Relaxed surfaces of B37N35 (P3m1)

Miller indices refer to the conventional cell with roughly a = 7.5 Å, c = 13.8 Å. A slab's termination, or an adsorbate's site, needn't be the most stable one. Unless it was free, the lattice is the bulk crystal's, which may come from another functional.

A (0001) slab (B37N35), relaxed in r2SCAN with the first 36 atoms held:
72
Lattice="7.5281 0 0 -3.7641 6.5196 0 0 0 23.546" pbc="T T F"
B -1.251 3.624 9.929
B 1.251 3.624 9.929
N 0 4.346 9.895
B 0 5.791 9.929
B 2.506 1.447 10.035
B 5.022 1.447 10.035
N -1.26 2.201 10.019
N 1.26 2.201 10.019
N 3.764 2.173 10.006
B 3.764 3.626 10.035
N -2.488 4.328 10.019
N 2.488 4.328 10.019
N -1.228 6.51 10.019
N 1.228 6.51 10.019
B 0 1.564 10.262
B -2.409 5.737 10.262
B 2.409 5.737 10.262
B 0 0 10.619
B 0 0 13.524
B 2.511 0.001 13.512
B 5.017 0.001 13.512
N 0 1.449 13.519
N 2.509 1.449 13.509
N 5.019 1.449 13.509
B 1.256 2.174 13.512
B 3.764 2.173 13.508
B 6.272 2.174 13.512
N -1.255 3.622 13.509
N 1.255 3.622 13.509
N 3.764 3.622 13.509
B 0 4.346 13.509
B 2.509 4.345 13.512
B 5.019 4.345 13.512
N -2.509 5.795 13.519
N 0 5.795 13.509
N 2.509 5.795 13.519
B 0 0 6.588
B 2.509 0 6.593
B 5.019 0 6.593
N 0 1.449 6.587
N 2.509 1.449 6.595
N 5.019 1.449 6.595
B -1.254 2.173 6.593
B 1.254 2.173 6.593
B 3.764 2.173 6.596
N -1.255 3.622 6.591
N 1.255 3.622 6.591
N 3.764 3.622 6.595
B -2.509 4.347 6.593
B 0 4.346 6.592
B 2.509 4.347 6.593
N -2.51 5.795 6.587
N 0 5.795 6.591
N 2.51 5.795 6.587
N 0 0 16.956
N 2.509 0 16.958
N 5.019 0 16.958
B 0 1.449 16.955
B 2.509 1.449 16.956
B 5.019 1.449 16.956
N -1.255 2.173 16.958
N 1.255 2.173 16.958
N 3.764 2.173 16.958
B -1.255 3.622 16.956
B 1.255 3.622 16.956
B 3.764 3.622 16.956
N -2.509 4.346 16.958
N 0 4.346 16.958
N 2.509 4.346 16.958
B -2.509 5.795 16.955
B 0 5.795 16.956
B 2.509 5.795 16.955
